Relaxed structures: Fd-3m Bi2Ir2O7(111) on Pmn21 Cu2CdSiS4(010)

2 cells of Bi2Ir2O7(111) on 2 of Cu2CdSiS4(010), with [10-1] along [100]; the film is strained by +4.0% and −1.4% in the plane and −0.9% along its normal. The learned potential PET-MAD placed the film on the substrate, for up to three pairs of terminations. DFT then relaxed up to 6 Å on each side of the interface, with the rest of the substrate held and the rest of the film rigid, and the same atoms of each slab alone.

The interface (16 Bi, 16 Cd, 32 Cu, 16 Ir, 56 O, 64 S and 16 Si atoms), relaxed in r2SCAN+rVV10:
216
Lattice="0 7.5793 0 -12.447 0 0 0 0 50.4" pbc="T T F"
S -11.631 1.709 7.376
S -5.407 1.709 7.376
S -11.627 5.879 7.374
S -5.404 5.879 7.374
Cu -9.551 1.845 8.116
Cu -3.327 1.845 8.116
Cu -9.55 5.731 8.121
Cu -3.327 5.731 8.121
S -8.306 7.578 8.124
S -2.083 7.578 8.124
Si -12.382 0.003 8.395
Si -6.158 0.003 8.395
Cd -12.331 3.796 8.629
Cd -6.108 3.796 8.629
S -8.683 3.788 8.785
S -2.46 3.788 8.785
S -11.865 0.005 10.502
Cd -9.312 0.001 10.534
S -5.641 0.005 10.502
Cd -3.089 0.001 10.534
Si -9.292 3.791 10.841
Si -3.068 3.791 10.841
S -11.422 3.792 11.01
S -5.199 3.792 11.01
Cu -12.436 1.859 11.691
Cu -6.212 1.859 11.691
Cu -12.437 5.728 11.689
Cu -6.214 5.728 11.689
S -8.486 2.068 11.821
S -2.263 2.068 11.821
S -8.487 5.515 11.819
S -2.263 5.515 11.819
S -11.607 1.698 13.842
S -5.383 1.698 13.842
S -11.607 5.881 13.842
S -5.383 5.881 13.842
Cu -9.338 1.911 13.951
Cu -3.114 1.911 13.951
Cu -9.338 5.668 13.951
Cu -3.114 5.668 13.951
S -8.313 0 14.682
S -2.09 0 14.682
Si -12.405 0 14.867
Si -6.181 0 14.867
Cd -12.428 3.79 15.055
S -8.74 3.79 15.126
Cd -6.205 3.79 15.055
S -2.517 3.79 15.126
S -11.852 0 16.936
S -5.629 0 16.936
Cd -9.317 0 17.007
Cd -3.093 0 17.007
Si -9.293 3.79 17.195
Si -3.07 3.79 17.195
S -11.425 3.79 17.38
S -5.202 3.79 17.38
Cu -6.226 1.879 18.111
Cu -0.003 1.879 18.111
Cu -6.226 5.7 18.111
Cu -0.003 5.7 18.111
S -8.495 2.091 18.22
S -2.271 2.091 18.22
S -8.495 5.488 18.22
S -2.271 5.488 18.22
S -11.607 1.698 20.257
S -5.383 1.698 20.257
S -11.607 5.881 20.257
S -5.383 5.881 20.257
Cu -9.338 1.911 20.366
Cu -3.114 1.911 20.366
Cu -9.338 5.668 20.366
Cu -3.114 5.668 20.366
S -8.313 0 21.097
S -2.09 0 21.097
Si -12.405 0 21.282
Si -6.181 0 21.282
Cd -12.428 3.79 21.47
S -8.74 3.79 21.541
Cd -6.205 3.79 21.47
S -2.517 3.79 21.541
S -11.852 0 23.351
Cd -9.317 0 23.422
S -5.629 0 23.351
Cd -3.093 0 23.422
Si -9.293 3.79 23.61
Si -3.07 3.79 23.61
S -11.425 3.79 23.795
S -5.202 3.79 23.795
Cu -6.226 1.879 24.526
Cu -0.003 1.879 24.526
Cu -6.226 5.7 24.526
Cu -0.003 5.7 24.526
S -8.495 2.091 24.635
S -2.271 2.091 24.635
S -8.495 5.488 24.635
S -2.271 5.488 24.635
S -5.388 1.707 26.651
S -11.624 1.755 26.693
S -11.624 5.821 26.692
S -5.388 5.867 26.651
Cu -9.354 1.875 26.756
Cu -3.118 1.98 26.806
Cu -3.118 5.593 26.807
Cu -9.354 5.7 26.757
S -2.066 7.577 27.32
S -8.355 7.577 27.55
Si -12.401 7.577 27.624
Si -6.224 7.576 27.638
Cd -6.314 3.787 27.793
S -8.857 3.787 27.953
Cd -12.405 3.788 28.131
S -2.482 3.786 28.062
Cd -3.152 7.575 29.549
S -11.838 7.575 29.695
S -5.62 7.572 29.681
Cd -9.307 7.572 29.977
Si -9.272 3.784 30.052
S -5.202 3.78 30.092
Si -3.052 3.784 30.163
S -11.327 3.786 30.642
Cu -0.049 1.877 30.708
Cu -0.049 5.696 30.71
Cu -6.106 1.843 30.818
Cu -6.11 5.716 30.81
S -2.306 1.897 30.939
S -8.385 2.099 30.937
S -8.385 5.468 30.94
S -2.308 5.672 30.937
O -6.376 1.491 32.793
O -0.155 2.185 32.821
O -0.155 5.388 32.82
O -6.375 6.085 32.79
O -8.99 7.574 32.836
Bi -11.375 0.003 33.037
O -2.828 3.786 33
Ir -8.309 1.877 33.242
Ir -11.424 3.786 33.229
Bi -5.093 3.796 33.176
Ir -8.308 5.694 33.244
Ir -2.104 1.913 33.26
Ir -2.105 5.659 33.257
Ir -5.229 7.578 33.359
O -10.216 2.22 33.7
O -7.666 3.783 33.739
O -10.213 5.351 33.705
O -1.426 7.574 33.697
O -4.024 1.586 33.764
O -4.027 5.987 33.759
O -11.319 7.573 35.125
O -8.092 1.575 35.202
O -1.856 2.177 35.215
O -11.73 3.781 35.161
O -1.853 5.399 35.209
O -8.097 6.001 35.206
O -5.115 3.783 35.283
O -5.481 7.573 35.265
Bi -10.392 1.9 36.114
Bi -7.277 3.75 36.109
Ir -1.02 3.79 36.143
Bi -10.347 5.694 36.105
Bi -1.02 7.544 36.065
Ir -7.25 -0.001 36.163
Bi -4.092 1.914 36.179
Bi -4.13 5.672 36.193
O -9.399 3.783 36.77
O -3.111 7.572 36.783
O -6.43 1.556 37.136
O -0.16 2.278 37.14
O -2.741 3.773 37.122
O -0.197 5.333 37.126
O -8.972 7.558 37.125
O -6.393 6.054 37.151
O -0.637 0.002 38.61
O -10.531 1.546 38.601
O -4.31 2.231 38.606
O -6.86 3.792 38.61
O -4.308 5.336 38.601
O -10.533 6.021 38.606
Ir -12.44 1.891 39.089
Ir -6.224 1.887 39.081
Ir -3.107 3.788 39.079
Ir -6.216 5.681 39.089
Ir -0.001 5.676 39.081
Ir -9.33 7.578 39.079
Bi -3.12 0.007 39.174
Bi -9.344 3.797 39.174
O -5.575 0.007 39.584
O -8.132 1.544 39.574
O -1.898 2.237 39.603
O -11.799 3.796 39.584
O -1.909 5.334 39.574
O -8.121 6.027 39.603
O -9.73 0.045 41.001
O -12.265 1.51 41.02
O -5.984 2.215 41.02
O -3.507 3.835 41.001
O -6.041 5.3 41.02
O -12.208 6.004 41.02
O -3.084 0.051 41.35
O -9.307 3.84 41.35
Bi -5.231 0.364 42.135
Bi -8.523 1.715 42.092
Bi -1.847 1.836 42.096
Ir -5.197 3.783 42.071
Bi -11.454 4.153 42.135
Bi -2.3 5.505 42.092
Bi -8.07 5.625 42.096
Ir -11.421 7.573 42.071
O -7.326 0.043 42.823
O -1.103 3.833 42.823
O -0.655 0.042 42.951
O -10.518 1.408 43.009
O -4.368 2.271 42.962
O -6.879 3.832 42.951
O -4.295 5.198 43.009
O -10.592 6.061 42.962

The strained slab of Fd-3m Bi2Ir2O7(111) alone (16 Bi, 16 Ir and 56 O atoms), relaxed in r2SCAN+rVV10:
88
Lattice="0 7.5793 0 -12.447 0 0 0 0 24" pbc="T T F"
O -6.407 1.496 6.945
O -0.174 2.292 6.943
O -0.185 5.285 6.945
O -6.395 6.08 6.943
O -2.686 3.781 6.998
O -8.913 7.571 6.997
Bi -5.118 3.742 7.143
Bi -11.335 7.529 7.143
Ir -2.013 1.956 7.448
Ir -11.467 3.787 7.434
Ir -8.236 5.748 7.449
Ir -5.242 7.576 7.435
Ir -8.256 1.824 7.457
Ir -2.034 5.614 7.456
O -3.978 1.594 7.816
O -10.209 2.2 7.828
O -10.201 5.383 7.814
O -3.986 5.99 7.83
O -7.574 3.779 7.85
O -1.351 7.568 7.854
O -5.087 3.776 9.228
O -11.311 7.566 9.228
O -11.717 3.788 9.346
O -5.493 7.578 9.347
O -8.101 1.597 9.359
O -1.876 2.183 9.355
O -1.877 5.386 9.358
O -8.099 5.972 9.357
Bi -7.229 3.775 10.24
Bi -1.006 7.564 10.239
Bi -10.386 1.884 10.265
Bi -4.147 1.905 10.273
Ir -1.037 3.785 10.271
Bi -10.37 5.696 10.275
Bi -4.163 5.673 10.266
Ir -7.261 7.575 10.271
O -9.349 3.779 10.863
O -3.126 7.569 10.863
O -6.428 1.555 11.242
O -2.776 3.768 11.236
O -0.204 5.344 11.242
O -8.999 7.557 11.236
O -0.177 2.254 11.257
O -6.402 6.044 11.257
O -0.651 0 12.73
O -10.545 1.544 12.721
O -4.324 2.229 12.727
O -6.875 3.789 12.73
O -4.322 5.333 12.721
O -10.548 6.019 12.727
Ir -6.239 1.884 13.202
Ir -0.007 1.889 13.21
Ir -3.121 3.786 13.2
Ir -6.23 5.678 13.21
Ir -0.015 5.674 13.202
Ir -9.344 7.575 13.2
Bi -3.135 0.005 13.295
Bi -9.358 3.795 13.295
O -5.59 0.004 13.705
O -8.146 1.541 13.695
O -1.912 2.235 13.724
O -11.813 3.794 13.705
O -1.923 5.331 13.695
O -8.136 6.024 13.724
O -9.744 0.043 15.122
O -12.279 1.508 15.141
O -5.998 2.212 15.141
O -3.521 3.833 15.122
O -6.055 5.297 15.141
O -12.222 6.002 15.141
O -3.098 0.048 15.472
O -9.322 3.838 15.472
Bi -8.537 1.713 16.213
Bi -1.861 1.833 16.216
Ir -5.212 3.781 16.192
Bi -2.314 5.502 16.213
Bi -8.085 5.623 16.216
Ir -11.435 7.571 16.192
Bi -5.245 0.361 16.256
Bi -11.468 4.151 16.256
O -7.34 0.041 16.944
O -1.117 3.83 16.944
O -0.669 0.04 17.072
O -10.533 1.406 17.13
O -4.383 2.269 17.083
O -6.893 3.83 17.072
O -4.309 5.195 17.13
O -10.606 6.059 17.083

The interface (16 Bi, 16 Cd, 32 Cu, 16 Ir, 56 O, 64 S and 16 Si atoms), relaxed in r2SCAN+rVV10:
216
Lattice="0 7.5793 0 -12.447 0 0 0 0 50.4" pbc="T T F"
S -11.631 1.709 7.329
S -5.407 1.709 7.329
S -11.627 5.879 7.327
S -5.404 5.879 7.327
Cu -9.551 1.845 8.069
Cu -3.327 1.845 8.069
Cu -9.55 5.731 8.074
Cu -3.327 5.731 8.074
S -8.306 7.578 8.078
S -2.083 7.578 8.078
Si -12.382 0.003 8.348
Si -6.158 0.003 8.348
Cd -12.331 3.796 8.582
Cd -6.108 3.796 8.582
S -8.683 3.788 8.738
S -2.46 3.788 8.738
S -11.865 0.005 10.455
Cd -9.312 0.001 10.487
S -5.641 0.005 10.455
Cd -3.089 0.001 10.487
Si -9.292 3.791 10.794
Si -3.068 3.791 10.794
S -11.422 3.792 10.963
S -5.199 3.792 10.963
Cu -12.436 1.859 11.644
Cu -6.212 1.859 11.644
Cu -12.437 5.728 11.642
Cu -6.214 5.728 11.642
S -8.486 2.068 11.774
S -2.263 2.068 11.774
S -8.487 5.515 11.773
S -2.263 5.515 11.773
S -11.607 1.698 13.795
S -5.383 1.698 13.795
S -11.607 5.881 13.795
S -5.383 5.881 13.795
Cu -9.338 1.911 13.904
Cu -3.114 1.911 13.904
Cu -9.338 5.668 13.904
Cu -3.114 5.668 13.904
S -8.313 0 14.635
S -2.09 0 14.635
Si -12.405 0 14.82
Si -6.181 0 14.82
Cd -12.428 3.79 15.009
Cd -6.205 3.79 15.009
S -8.74 3.79 15.079
S -2.517 3.79 15.079
S -11.852 0 16.889
S -5.629 0 16.889
Cd -9.317 0 16.96
Cd -3.093 0 16.96
Si -9.293 3.79 17.148
Si -3.07 3.79 17.148
S -11.425 3.79 17.333
S -5.202 3.79 17.333
Cu -6.226 1.879 18.064
Cu -0.003 1.879 18.064
Cu -6.226 5.7 18.064
Cu -0.003 5.7 18.064
S -8.495 2.091 18.174
S -2.271 2.091 18.174
S -8.495 5.488 18.174
S -2.271 5.488 18.174
S -11.607 1.698 20.21
S -5.383 1.698 20.21
S -11.607 5.881 20.21
S -5.383 5.881 20.21
Cu -9.338 1.911 20.319
Cu -3.114 1.911 20.319
Cu -9.338 5.668 20.319
Cu -3.114 5.668 20.319
S -8.313 0 21.05
S -2.09 0 21.05
Si -12.405 0 21.235
Si -6.181 0 21.235
Cd -12.428 3.79 21.424
Cd -6.205 3.79 21.424
S -8.74 3.79 21.494
S -2.517 3.79 21.494
S -11.852 0 23.304
S -5.629 0 23.304
Cd -9.317 0 23.375
Cd -3.093 0 23.375
Si -9.293 3.79 23.563
Si -3.07 3.79 23.563
S -11.425 3.79 23.748
S -5.202 3.79 23.748
Cu -6.226 1.879 24.479
Cu -0.003 1.879 24.479
Cu -6.226 5.7 24.479
Cu -0.003 5.7 24.479
S -8.495 2.091 24.588
S -2.271 2.091 24.588
S -8.495 5.488 24.588
S -2.271 5.488 24.588
S -11.624 1.68 26.646
S -5.392 1.712 26.622
S -11.626 5.899 26.642
S -5.391 5.878 26.619
Cu -9.363 1.901 26.715
Cu -3.119 1.863 26.717
Cu -9.365 5.684 26.713
Cu -3.119 5.728 26.714
S -8.336 0.002 27.438
Si -6.206 0.005 27.614
S -2.119 0.004 27.552
Si -12.441 7.578 27.702
S -8.705 3.794 27.795
S -2.578 3.797 27.808
Cd -0.051 3.789 27.761
Cd -6.181 3.798 27.887
S -5.648 7.574 29.682
Cd -9.312 0.009 29.793
S -11.821 7.568 29.802
Si -9.251 3.8 29.862
Si -3.023 3.803 29.902
Cd -3.196 0.039 29.962
S -11.365 3.795 30.017
S -5.149 3.783 30.232
S -8.381 2.108 30.783
S -2.122 2.113 30.783
S -8.405 5.489 30.807
S -2.165 5.518 30.778
Cu -12.291 1.938 30.885
Cu -6.111 1.851 30.88
Cu -12.311 5.635 30.915
Cu -6.154 5.723 30.85
O -3.716 0.076 32.788
O -6.243 1.413 32.792
O -12.278 2.187 32.842
O -12.404 5.191 32.819
O -6.123 6.047 32.805
O -9.864 3.767 32.932
O -9.532 0.016 33.009
O -3.318 3.772 33.252
Bi -8.376 1.777 33.69
Bi -2.513 1.769 33.716
Bi -2.067 5.482 33.745
Bi -8.701 5.617 33.749
Bi -11.552 0.247 33.828
Ir -11.545 3.739 33.837
Bi -5.349 4.092 33.83
Ir -5.377 7.568 33.805
O -7.541 3.793 34.582
O -1.29 7.562 34.58
O -4.527 1.508 34.817
O -10.774 2.179 34.843
O -0.836 3.799 34.81
O -10.752 5.309 34.825
O -4.564 6.013 34.816
O -7.09 7.572 34.803
O -8.657 1.543 36.285
O -2.439 2.21 36.275
O -4.986 3.79 36.262
O -2.435 5.325 36.263
O -8.67 6.013 36.271
O -11.197 7.569 36.281
Ir -4.347 1.881 36.748
Bi -7.51 3.707 36.715
Ir -1.233 3.768 36.75
Bi -1.29 7.531 36.711
Ir -7.457 7.564 36.745
Ir -10.565 1.872 36.768
Ir -10.57 5.667 36.757
Ir -4.348 5.674 36.754
O -6.254 1.529 37.206
O -0.023 2.226 37.243
O -9.934 3.775 37.206
O -0.027 5.307 37.218
O -6.243 6.031 37.242
O -3.712 7.571 37.198
O -10.398 1.551 38.716
O -4.165 2.215 38.719
O -1.584 3.768 38.72
O -4.175 5.341 38.716
O -10.388 6.005 38.719
O -7.807 7.558 38.72
O -7.459 3.756 39.114
O -1.235 7.545 39.114
Bi -6.422 1.857 39.742
Bi -0.211 1.921 39.655
Bi -9.597 3.783 39.728
Ir -3.336 3.779 39.712
Bi -0.199 5.646 39.742
Bi -6.435 5.711 39.655
Ir -9.559 7.569 39.712
Bi -3.373 7.572 39.728
O -11.317 0.005 40.645
O -8.717 1.577 40.635
O -2.501 2.198 40.646
O -5.094 3.794 40.645
O -2.494 5.366 40.635
O -8.724 5.988 40.646
O -11.718 3.737 40.78
O -5.494 7.527 40.78
O -6.598 2.208 42.143
O -0.374 5.997 42.143
O -0.375 1.604 42.232
O -9.249 3.78 42.181
O -6.598 5.394 42.232
O -3.025 7.569 42.181
Ir -8.542 1.835 42.536
Ir -2.319 5.625 42.536
Ir -2.37 1.966 42.556
Ir -5.352 3.765 42.566
Ir -8.594 5.756 42.556
Ir -11.575 7.555 42.566
Bi -11.69 3.556 42.874
Bi -5.467 7.346 42.874
O -10.418 1.509 43.042
O -1.672 3.782 42.986
O -4.195 5.299 43.042
O -7.896 7.571 42.986
O -4.192 2.305 43.088
O -10.416 6.095 43.088

The strained slab of Fd-3m Bi2Ir2O7(111) alone (16 Bi, 16 Ir and 56 O atoms), relaxed in r2SCAN+rVV10:
88
Lattice="0 7.5793 0 -12.447 0 0 0 0 24" pbc="T T F"
O -6.146 1.506 6.89
O -0.087 2.371 6.901
O -9.966 3.701 6.913
O -0.007 5.279 6.901
O -6.252 6.205 6.86
O -3.674 7.557 6.949
O -3.247 3.666 7.112
O -9.475 7.499 7.118
Bi -5.358 3.393 7.721
Bi -11.577 7.148 7.719
Ir -5.33 0.009 7.841
Bi -8.758 1.953 7.786
Ir -11.623 3.764 7.848
Bi -2.451 5.651 7.829
Bi -8.216 5.878 7.819
Bi -2.068 2.011 7.858
O -7.484 3.683 8.611
O -1.244 7.443 8.621
O -4.571 1.581 8.877
O -10.753 2.247 8.867
O -0.902 3.788 8.865
O -10.828 5.344 8.87
O -4.522 6.045 8.865
O -7.061 7.539 8.871
O -8.675 1.546 10.275
O -2.439 2.239 10.305
O -4.995 3.777 10.331
O -2.455 5.33 10.276
O -8.663 6.035 10.29
O -11.22 7.561 10.336
Bi -7.462 3.714 10.738
Ir -7.462 0 10.803
Ir -10.581 1.887 10.794
Ir -4.35 1.899 10.806
Ir -1.245 3.787 10.806
Ir -10.573 5.683 10.8
Ir -4.36 5.683 10.79
Bi -1.215 7.501 10.752
O -9.946 3.77 11.239
O -3.726 7.563 11.244
O -6.257 1.553 11.269
O -0.031 2.25 11.297
O -0.035 5.339 11.269
O -6.252 6.048 11.301
O -10.398 1.553 12.762
O -4.164 2.217 12.765
O -1.583 3.77 12.766
O -4.174 5.343 12.762
O -10.387 6.007 12.765
O -7.806 7.56 12.766
O -7.458 3.758 13.16
O -1.234 7.547 13.16
Bi -0.21 1.923 13.701
Bi -6.434 5.713 13.701
Bi -6.421 1.859 13.787
Bi -9.596 3.785 13.773
Ir -3.335 3.781 13.758
Bi -0.198 5.648 13.787
Ir -9.558 7.571 13.758
Bi -3.372 7.574 13.773
O -11.316 0.007 14.691
O -8.717 1.579 14.681
O -2.5 2.2 14.691
O -5.093 3.796 14.691
O -2.493 5.369 14.681
O -8.723 5.99 14.691
O -11.717 3.739 14.825
O -5.494 7.529 14.825
O -6.597 2.21 16.189
O -9.248 3.782 16.227
O -0.373 5.999 16.189
O -3.024 7.571 16.227
O -0.374 1.606 16.277
O -6.598 5.396 16.277
Ir -8.541 1.837 16.582
Ir -2.37 1.969 16.602
Ir -5.351 3.768 16.612
Ir -2.318 5.627 16.582
Ir -8.593 5.758 16.602
Ir -11.575 7.557 16.612
Bi -11.689 3.558 16.92
Bi -5.466 7.348 16.92
O -1.671 3.784 17.031
O -7.895 7.574 17.031
O -10.417 1.511 17.087
O -4.191 2.308 17.134
O -4.194 5.301 17.087
O -10.415 6.097 17.134
